Relaxed point defects in MoGe2 (Pnma)

Each is one defect in a periodic cell, named by the atoms that it adds and removes. Nearby atoms may have rearranged, and its site needn't be the most stable one. Unless it was free, the lattice is the bulk crystal's, which may come from another functional.

Pb in place of one Ge atom (Ge31Mo16Pb), relaxed in r2SCAN:
48
Lattice="-6.3488 -6.9235 0 6.3488 -6.9235 0 6.3488 0 8.5751" pbc="T T T"
Ge -2.345 -6.058 0.348
Ge 4.034 -6.058 0.349
Ge -2.307 -9.512 0.363
Ge 4.042 -9.528 0.363
Ge -0.403 -11.254 1.128
Ge 5.946 -7.785 1.128
Ge -0.403 -7.802 1.176
Ge -0.403 -4.315 1.176
Mo 1.579 -12.982 1.469
Mo 1.584 -9.521 1.469
Mo 1.614 -6.058 1.502
Mo 1.584 -2.595 1.469
Mo -1.586 -9.524 2.824
Mo 4.763 -9.516 2.824
Mo -1.593 -6.058 2.823
Mo 4.769 -6.058 2.829
Ge 2.771 -11.246 3.155
Ge 2.778 -7.786 3.165
Ge 2.778 -4.33 3.165
Ge 2.771 -0.87 3.155
Ge 0.858 -9.505 3.932
Ge 7.221 -6.058 3.945
Ge 0.858 -2.612 3.932
Ge 0.858 -6.058 3.951
Ge 5.491 -11.254 4.635
Ge -0.858 -7.786 4.635
Ge 5.497 -7.794 4.633
Ge 5.497 -4.322 4.633
Ge 3.584 -12.982 5.41
Ge 3.584 -9.514 5.388
Ge 3.56 -6.058 5.414
Ge 3.584 -2.602 5.388
Mo 7.983 -7.847 5.709
Mo 7.983 -4.27 5.709
Mo 1.582 -7.789 5.754
Mo 1.582 -4.327 5.754
Mo 4.763 -11.25 7.108
Mo 4.686 -7.845 7.095
Mo 4.686 -4.271 7.095
Mo 4.763 -0.866 7.108
Ge 6.744 -9.524 7.441
Ge 0.398 -6.058 7.445
Pb 6.733 -6.058 7.424
Ge 6.744 -2.592 7.441
Ge 2.297 -7.794 8.233
Ge 8.712 -7.834 8.238
Ge 2.297 -4.322 8.233
Ge 8.712 -4.282 8.238
